Relaxed structures: amorphous Ge18Ga10S40Te32

A learned potential made each cell by melting and quenching, and DFT then relaxed it at 0 K.

A cell of the glass, with its volume free (10 Ga, 18 Ge, 40 S and 32 Te atoms), relaxed in r2SCAN+rVV10:
100
Lattice="14.2613 0 0 0 14.2613 0 0 0 14.2613" pbc="T T T"
Ge 5.131 2.364 0.098
Te 1.769 6.938 0.15
Te 4.456 14.05 0.117
Te 1.589 14.242 0.223
S 7.917 14.257 0.157
S 7.895 8.171 0.51
Te 11.955 13.293 0.627
Te 13.831 9.721 0.731
S 11.249 7.013 1.093
Ga 8.69 10.229 1.131
Ge 11.775 1.538 1.204
S 5.323 6.144 1.321
Te 14.173 4.319 1.438
S 8.593 4.676 1.444
Te 3.58 10.607 1.394
Ge 9.099 6.847 1.807
Ge 11.843 8.859 2.185
Te 6.995 11.937 2.168
S 5.617 2.62 2.285
S 10.077 1.532 2.682
Te 14.088 1.767 2.694
S 10.37 10.38 2.673
Te 1.051 11.019 2.666
Ge 4.75 4.63 2.845
Ge 9.512 3.662 3.21
Te 2.204 4.536 3.589
S 5.772 8.572 3.645
Te 2.108 7.308 3.751
S 8.846 7.321 3.943
S 11.459 4.467 4.057
S 12.701 7.87 4.081
Ge 6.129 10.641 4.216
Ga 10.833 6.63 4.615
S 4.065 11.655 4.6
S 5.643 5.106 4.783
Te 12.457 1.037 4.912
S 9.925 13.101 4.97
S 8.401 3.399 5.101
S 6.686 14.256 5.139
S 13.187 11.35 5.204
Ga 5.286 7.291 5.462
S 3.371 0.84 5.655
Ge 4.755 13.386 5.784
Ga 12.537 9.289 5.931
Ga 10.329 3.957 6.131
S 7.253 10.753 6.145
Ge 11.298 11.875 6.236
Ge 8.059 12.847 6.177
Te 2.897 7.842 6.338
S 13.761 4.729 6.351
S 10.406 9.848 6.527
S 14.249 1.136 6.648
S 10.5 6.264 6.891
S 6.896 7.486 7.122
Te 2.98 4.328 7.314
S 13.652 8.154 7.524
Ge 3.882 1.917 7.595
Ge 12.691 6.169 7.647
S 1.331 12.001 7.561
S 10.941 2.575 7.743
Ga 13.182 2.944 7.662
S 4.93 12.553 7.922
Ga 13.981 13.458 8.074
S 5.996 1.955 8.238
S 11.782 12.928 8.163
S 8.477 13.382 8.276
Te 6.64 5.552 8.479
Ga 2.836 13.007 8.832
Ga 6.432 14.094 8.884
S 2.554 0.985 9.15
Te 4.306 8.806 9.413
Te 10.529 10.145 9.697
S 13.792 3.304 9.809
Ge 12.515 5.141 9.929
Te 8.554 8.153 9.882
Te 2.767 4.628 10.044
Ge 4.755 6.301 10.184
Te 10.023 4.489 10.384
Te 14.132 10.163 10.396
Te 1.212 7.628 10.626
Te 13.69 13.802 10.849
Te 6.464 9.787 10.851
S 3.146 12.327 11.048
S 6.172 13.714 11.135
Te 9.958 0.495 11.404
Ge 3.933 0.354 11.562
Te 13.393 6.405 11.986
Te 9.435 6.56 12.052
Te 11.814 10.331 12.139
Ge 1.049 11.931 12.149
Ga 7.572 0.923 12.349
S 5.465 6.363 12.324
Te 0.822 1.497 12.351
S 6.545 2.911 12.728
S 9.217 11.082 13.25
Te 2.849 9.324 13.394
Ge 9.711 13.277 13.508
S 3.264 3.527 13.891
Te 11.963 3.526 13.9
Ge 3.985 5.656 13.869

A cell of the glass, with its volume free (10 Ga, 18 Ge, 40 S and 32 Te atoms), relaxed in r2SCAN+rVV10:
100
Lattice="14.3765 0 0 0 14.3765 0 0 0 14.3765" pbc="T T T"
Ga 8.762 10.203 0.134
Te 11.11 11.302 0.098
S 9.667 8.027 0.16
Te 5.65 12.884 0.217
Ga 2.133 1.591 0.267
S 6.078 7.477 0.451
Te 11.472 0.875 0.695
S 8.514 4.682 0.84
Te 3.347 10.971 0.772
Te 4.581 2.715 0.862
Te 8.822 0.937 1.508
Te 0.674 9.629 1.538
S 7.472 10.744 1.903
Ge 0.206 13.408 2.029
S 1.916 0.454 2.192
Ga 6.694 8.693 2.224
Te 0.42 5.4 2.339
Te 5.452 0.394 2.366
Te 11.263 10.963 2.818
S 11.643 6.925 2.95
Ga 8.17 5.371 2.959
Te 12.442 0.028 3.137
S 5.936 5.069 3.362
S 4.773 8.539 3.514
Ge 10.292 8.594 3.544
S 8.222 7.604 3.593
Te 1.414 7.625 3.654
Te 0.711 11.428 3.677
Te 2.709 3.494 3.979
Te 9.197 1.022 4.233
Te 13.503 3.943 4.31
S 9.485 4.235 4.43
Te 4.515 12.374 4.528
Ge 11.394 5.405 4.573
Ge 5.218 6.624 4.765
Te 8.745 12.753 4.865
Te 5.013 2.452 5.21
Ga 4.856 9.96 5.398
Te 2.827 5.754 5.592
Te 0.899 14.295 5.626
S 10.301 9.345 5.654
Te 6.453 13.239 6.302
S 3.032 9.072 6.449
S 12.084 1.853 6.637
S 6.718 9.623 6.625
S 11.733 6.146 6.654
Ge 6.391 7.453 6.833
Te 8.328 2.54 7.115
Ge 10.115 7.633 7.064
Te 11.59 12.23 7.131
S 8.269 6.328 7.22
Te 3.912 0.989 7.299
Ge 14.102 1.384 7.468
Te 13.769 10.629 7.582
S 0.888 3.22 7.788
Ge 0.821 12.768 7.771
S 2.957 12.285 8.08
Ga 10.689 2.275 8.373
S 4.996 6.803 8.505
Ge 3.665 8.624 8.545
Ga 10.339 10.81 8.931
S 10.666 8.538 9.003
Te 7.255 1.085 9.206
S 8.18 11.584 9.192
S 14.293 14.282 9.166
S 1.54 8.444 9.271
Te 4.89 2.557 9.372
S 10.667 0.286 9.531
S 10.424 4.198 9.525
S 13.769 5.828 9.816
Ga 0.285 3.744 9.911
S 4.809 9.877 9.968
Ga 3.498 11.727 10.194
S 5.177 13.143 10.876
S 13.225 2.343 11.046
Ge 9.317 0.901 11.122
S 2.248 3.737 11.119
S 11.049 11.344 11.109
Ge 8.887 11.754 11.258
Ge 11.459 3.625 11.373
Ge 1.688 8.932 11.451
S 1.585 11.308 11.45
Ge 13.739 5.971 12.002
S 7.987 6.403 11.993
Ge 9.551 8.165 12.007
Te 3.872 7.814 12.259
S 7.773 10.15 12.422
S 8.475 13.665 12.41
S 9.931 2.434 12.602
Te 13.813 8.504 12.632
Te 5.711 2.328 12.737
Ge 4.659 14.318 12.652
S 2.407 0.15 12.777
S 11.732 5.33 12.814
Ge 1.272 4.625 12.883
Ga 1.855 12.351 13.583
Ge 7.976 6.559 14.187
S 0.481 3.071 14.326
Te 2.877 6.146 14.259
S 14.146 12.831 14.309

A cell of the glass, with its volume free (10 Ga, 18 Ge, 40 S and 32 Te atoms), relaxed in r2SCAN+rVV10:
100
Lattice="14.284 0 0 0 14.284 0 0 0 14.284" pbc="T T T"
Ge 8.118 2.284 0.012
Te 0.179 9.725 0.156
Te 8.711 8.246 0.318
Ge 1.824 11.714 0.355
S 5.383 13.487 0.407
Te 1.143 6.421 0.58
S 8.823 12.281 0.829
S 2.365 4.295 0.97
Te 3.264 8.199 1.183
S 5.799 9.85 1.341
Ga 7.249 13.62 1.74
S 7.625 1.571 2.049
Te 13.8 2.937 2.091
Te 9.208 6.187 2.099
Te 11.984 6.305 2.097
S 11.591 10.681 2.109
Ge 0.513 0.503 2.222
Te 5.109 6.415 2.161
Te 11.188 2.137 2.677
Ge 9.631 11.551 2.766
Te 2.98 12.028 2.8
Te 3.003 0.508 3.035
Ga 6.492 10.564 3.423
S 0.298 9.601 3.786
S 8.591 9.89 3.783
S 6.37 12.855 3.782
Te 13.378 13.437 3.936
Ge 12.369 9.864 4.011
S 9.898 13.354 4.057
Te 4.471 3.704 4.387
Te 1.333 5.403 4.519
Ge 0.912 11.648 4.513
Te 7.196 4.006 4.595
Ge 4.908 7.411 4.572
S 11.46 7.942 4.729
S 5.057 9.6 4.871
Ga 8.078 13.083 5.392
Te 2.589 7.462 5.747
Ge 6.597 6.185 5.899
S 12.049 10.978 5.918
Te 0.225 1.734 5.999
S 8.633 7.124 6.121
S 10.854 1.276 6.173
S 7.16 0.767 6.375
S 12.109 4.841 6.363
Ge 1.474 3.919 6.651
Ge 11.928 8.878 6.75
S 5.433 11.867 6.803
Te 1.701 11.626 6.938
Ge 12.335 2.731 6.968
Te 2.939 0.081 7.1
Te 3.924 2.963 7.074
S 8.953 11.796 7.05
Ga 9.017 1.625 7.443
S 13.828 8.11 7.509
S 9.022 3.907 7.815
S 5.571 5.856 7.849
Ge 5.458 13.872 7.836
Ga 13.269 5.945 8.037
Ge 7.12 11.288 8.129
Ge 8.641 7.911 8.173
S 1.014 4.971 8.521
S 10.546 8.963 8.532
S 12.57 13.226 8.512
S 6.878 9.149 8.741
Ga 7.191 4.776 8.933
S 12.313 2.64 9.231
S 9.291 0.443 9.431
Ge 11.586 0.569 9.639
Ga 10.307 4.735 9.662
Te 1.826 1.922 9.942
S 8.506 6.402 9.926
Te 3.682 8.742 9.884
S 12.136 5.939 10.004
S 6.458 2.954 10.174
Te 6.251 12.743 10.163
Ge 13.102 12.471 10.59
Te 1.316 7.889 10.849
Ga 8.45 1.992 10.994
S 0.982 12.126 10.974
S 12.3 10.51 11.166
Te 3.345 0.347 11.589
S 9.91 3.558 11.551
S 12.139 14.232 11.69
Ga 0.217 10.066 11.751
S 4.021 5.228 11.95
Te 0.47 3.218 12.001
Te 5.435 8.169 12.002
Ga 5.666 3.686 12.239
Te 7.038 10.44 12.172
S 7.724 0.756 12.732
Te 10.629 7.705 12.68
Ge 2.685 3.838 13.086
S 3.41 11.127 13.133
S 4.204 2.047 13.153
Te 11.897 5.513 13.729
S 7.121 4.236 13.867
Ge 5.452 11.401 14.068
Te 0.518 13.884 14.084
Te 10.792 2.443 14.27

A cell of the glass, with its volume free (10 Ga, 18 Ge, 40 S and 32 Te atoms), relaxed in r2SCAN+rVV10:
100
Lattice="14.3565 0 0 0 14.3565 0 0 0 14.3565" pbc="T T T"
Te 11.858 6.657 0.208
Te 1.461 11.554 0.31
Ge 7.02 4.65 0.611
Te 13.183 14.047 0.713
Ge 3.586 10.169 0.842
S 5.055 3.562 1.024
Te 9.573 10.22 1.24
S 5.514 11.215 1.237
Te 0.746 7.464 1.522
Ga 2.417 0.928 1.767
Te 12.008 1.956 1.923
S 1.602 2.988 2.078
Te 3.279 8.047 2.355
Te 0.908 13.228 2.526
S 4.557 0.476 2.595
S 7.432 5.602 2.568
Te 12.424 10.258 2.592
Te 11.219 7.783 2.761
S 7.81 1.954 3.048
Ga 5.603 2.479 3.072
S 10.643 4.414 3.114
Ge 14.133 2.606 3.302
Te 8.383 11.877 3.272
Ge 8.543 3.947 3.656
Te 0.331 9.846 4.332
Te 10.435 13.281 4.329
S 4.751 4.052 4.432
S 13.847 4.498 4.36
Ga 4.386 13.804 4.628
S 0.024 0.835 4.651
S 2.914 12.155 4.819
Te 7.017 8.332 4.901
Te 4.675 10.177 4.994
Ga 11.756 4.176 5.142
S 6.57 13.483 5.195
Te 13.061 7.678 5.437
S 8.126 4.333 5.816
S 11.149 2.143 5.936
Te 13.941 11.883 6.196
S 3.635 0.89 6.28
Ge 3.963 3.117 6.264
Ga 1.357 1.439 6.422
Te 11.268 11.559 6.394
S 11.307 5.955 6.543
S 1.855 3.65 6.63
Ge 5.993 11.814 6.559
Ge 9.294 2.765 6.944
Te 3.65 6.946 7.087
Te 6.524 7.082 7.223
S 7.987 1.108 7.543
S 7.81 10.862 7.451
Te 0.239 7.415 7.805
S 0.258 0.207 7.987
S 5.288 3.508 8.056
S 5.143 13.122 8.191
Ga 12.678 5.625 8.393
S 13.47 3.51 8.677
Ge 6.782 9.367 8.746
S 9.863 3.977 8.802
Ge 4.091 5.169 8.931
S 4.578 9.65 9.136
S 11.246 0.547 9.229
Te 12.955 9.905 9.237
Ga 8.997 0.623 9.522
Ge 11.594 2.693 9.496
Ge 4.258 11.776 9.699
S 2.022 11.935 9.699
Ge 1.569 14.165 9.745
S 3.449 0.989 9.756
S 2.258 4.587 10.059
S 5.481 6.274 10.285
S 11.533 6.266 10.3
S 7.966 13.078 10.302
Te 8.417 9.077 10.762
S 8.001 2.202 11.015
Ge 12.666 8.021 11.004
Ge 2.734 2.653 11.119
Te 11.901 11.759 11.085
Ge 9.303 11.541 11.161
Te 0.867 7.764 11.328
S 0.266 0.211 11.512
Ge 9.061 4.232 11.717
S 4.898 3.107 11.884
Te 11.594 3.089 12.151
Ga 4.975 5.389 12.274
Te 4.87 12.062 12.269
Te 3.946 9.402 12.68
Ge 1.02 1.913 12.889
Te 10.727 0.494 12.982
Ga 8.266 1.417 13.15
Te 11.671 9.159 13.122
Te 1.111 5.956 13.431
S 6.678 6.272 13.535
S 3.463 6.356 13.694
Ge 6.599 10.303 13.674
Te 8.861 12.203 13.714
Ga 4.918 1.835 13.82
S 2.918 0.69 13.879
S 6.543 0.317 14.014
S 8.772 3.485 14.177

A cell of the glass, with its volume free (10 Ga, 18 Ge, 40 S and 32 Te atoms), relaxed in r2SCAN+rVV10:
100
Lattice="14.4114 0 0 0 14.4114 0 0 0 14.4114" pbc="T T T"
Te 12.537 10.733 0.036
Te 3.23 2.518 0.052
Te 9.84 6.311 0.459
Te 7.373 2.118 0.608
Ge 7.036 12.544 0.651
Te 1.034 13.58 0.652
S 6.435 10.398 0.932
Ge 10.351 11.74 1.24
S 1.727 5.392 1.277
Te 7.421 6.774 1.732
Ge 2.094 7.567 1.722
Ge 5.158 2.413 1.828
Te 12.674 3.672 2.354
S 4.212 7.726 2.372
Te 13.976 12.126 2.377
Te 9.182 9.856 2.552
S 3.376 11.278 2.896
Te 11.577 13.487 2.881
Te 8.821 2.663 2.964
S 0.475 8.547 2.953
Ga 5.633 11.014 3.011
S 5.082 4.241 3.12
Te 6.954 13.337 3.155
Te 4.308 0.459 3.379
Ge 7.28 4.716 3.354
Te 13.904 1.596 3.649
Te 11.574 9.48 3.873
Te 2.145 2.408 3.95
Te 12.031 5.459 4.311
Ga 4.517 8.06 4.582
S 6.329 9.524 4.629
S 1.777 5.83 4.749
Ge 0.957 7.872 5.048
Ge 2.921 11.273 5.039
S 0.949 12.145 5.409
Te 11.618 11.59 5.62
Te 10.191 3.899 5.697
S 2.826 9.094 5.807
Te 7.768 5.294 5.852
S 5.161 6.6 6.126
S 4.386 12.148 6.418
Ga 3.212 5.515 6.527
S 7.917 12.127 6.492
Ge 2.174 2.267 6.606
Ga 6.162 10.7 6.673
S 0.192 3.232 7.043
S 3.954 3.448 7.066
Te 13.974 8.279 7.351
Ga 1.247 13.179 7.411
S 2.819 0.373 7.513
Te 9.499 8.262 7.525
Te 11.657 9.921 7.954
S 13.575 13.717 8.033
Te 10.247 0.223 8.163
S 2.084 6.213 8.431
S 5.911 9.509 8.539
Ge 8.351 12.852 8.515
Ge 0.79 4.442 8.834
S 7.956 3.324 8.957
Te 2.345 11.198 8.966
S 6.024 6.109 9.414
Ga 7.994 9.427 9.391
S 6.842 14.3 9.43
Ge 8.534 1.326 9.721
Te 13.036 5.29 9.936
S 9.003 11.375 10.026
S 1.674 2.833 10.223
Te 4.223 12.832 10.18
Ga 13.729 13.22 10.16
Te 14.147 7.836 10.437
S 12.342 2.232 10.543
Ge 6.781 4.389 10.544
S 10.601 6.974 10.913
Te 0.479 11.013 11.018
S 3.784 8.696 11.066
S 5.045 3.096 11.221
Ga 5.662 7.446 11.178
S 11.753 13.061 11.331
Ge 14.372 2.287 11.508
S 0.558 0.088 11.749
S 7.573 8.591 11.698
Ge 11.264 0.791 11.881
S 9.111 1.255 11.912
S 2.116 5.558 12.025
Ge 12.134 7.995 12.104
S 7.942 4.72 12.374
Ga 8.892 6.762 12.381
S 11.269 10.027 12.419
Te 4.545 11.341 12.478
Ge 4.033 4.351 12.762
Ga 3.124 7.532 12.855
S 5.091 6.3 13.323
Ge 13.391 13.391 13.338
S 14.293 3.146 13.595
Te 5.322 13.807 13.63
Ge 0.563 5.317 13.728
S 12.022 0.707 13.973
S 9.08 12.712 14.104
Te 12.827 6.794 14.338
S 1.948 8.784 14.278

A cell of the glass, with its volume free (10 Ga, 18 Ge, 40 S and 32 Te atoms), relaxed in r2SCAN+rVV10:
100
Lattice="14.5094 0 0 0 14.5094 0 0 0 14.5094" pbc="T T T"
S 13.22 0.93 0.041
Ga 9.523 9.154 0.008
S 8 3.902 0.055
S 2.591 11.348 0.411
Ge 0.632 1.995 0.518
S 3.065 7.645 0.683
S 4.282 3.997 0.921
Ge 0.452 11.576 0.859
S 2.343 0.752 1.241
S 6.567 7.037 1.407
S 14.069 9.659 1.444
S 11.237 12.599 1.399
Ga 6.4 3.223 1.581
Te 6.284 0.66 1.717
Ga 4.324 6.118 1.801
Ge 12.873 14.096 1.807
Ga 3.257 9.764 1.92
Te 5.787 10.512 1.925
Ga 2.802 2.727 2.213
S 0.684 3.536 2.17
S 9.612 8.887 2.231
Te 10.115 4.92 2.385
S 0.127 12.988 2.594
Ge 8.545 6.992 2.727
Te 11.916 1.305 3.413
Te 14.011 6.451 3.379
S 6.896 4.142 3.618
S 3.717 6.162 3.947
Ge 5.333 0.851 4.098
Ge 6.527 9.681 4.233
S 4.022 13.571 4.336
S 3.681 2.482 4.352
Te 13.819 9.05 4.438
Te 2.269 9.587 4.411
Te 11.741 5.466 4.536
Ge 4.939 4.441 4.564
Te 7.957 11.889 4.813
Te 7.549 7.445 5.073
S 6.926 1.057 5.617
S 4.751 10.051 5.584
Ga 5.369 12.302 5.566
Ge 12.628 0.343 5.678
Te 12.183 12.31 5.993
Te 0.561 1.048 6.339
S 11.121 1.683 6.636
S 8.711 4.18 6.61
S 5.071 4.444 6.741
Ga 6.81 2.973 6.869
Te 1.63 13.115 7.026
Te 13.558 8.279 7.069
Te 2.588 6.618 7.516
Ge 7.821 11.761 7.487
S 5.763 12.635 7.78
Te 4.027 0.59 8.183
S 11.362 5.371 8.339
Te 1.456 9.05 8.336
Te 8.283 9.378 8.346
Ge 11.253 12.675 8.381
S 9.101 13.33 8.447
Te 5.064 7.318 8.527
Ge 9.419 4.361 8.69
Ge 11.613 1.704 8.794
Te 2.393 2.771 8.974
Te 6.347 1.927 9.293
S 13.419 2.765 9.546
S 11.807 10.846 9.487
Te 0.792 12.189 9.518
S 12.313 14.251 9.534
Te 4.285 9.752 9.64
S 9.689 2.355 9.715
S 14.251 6.133 9.905
S 8.039 5.543 9.983
Ge 12.54 4.738 10.158
Te 4.537 3.848 10.308
Ge 9.912 9.945 10.316
S 10.978 8.02 10.613
S 2.717 12.487 10.9
Te 7.084 12.981 11.002
Ga 9.688 6.334 11.371
S 2.658 6.456 11.45
Te 1.834 0.488 11.617
Ge 0.517 6.931 11.884
S 0.318 9.151 12.046
Ge 9.02 11.59 12.067
Te 5.331 9.517 12.184
Te 11.214 4.491 12.311
S 10.701 13.056 12.387
Te 4.273 1.026 12.737
Te 1.189 3.091 12.766
S 5.434 5.663 12.833
Te 5.088 12.879 12.929
Ga 3.965 7.465 13.008
S 8.635 7.361 13.204
S 14.018 12.237 13.433
S 11.512 9.695 13.454
Ga 13.697 8.698 13.943
Ge 11.86 11.909 13.891
S 8.21 10.914 14.02
Ge 7.179 5.89 14.086
Te 14.072 6.171 14.146
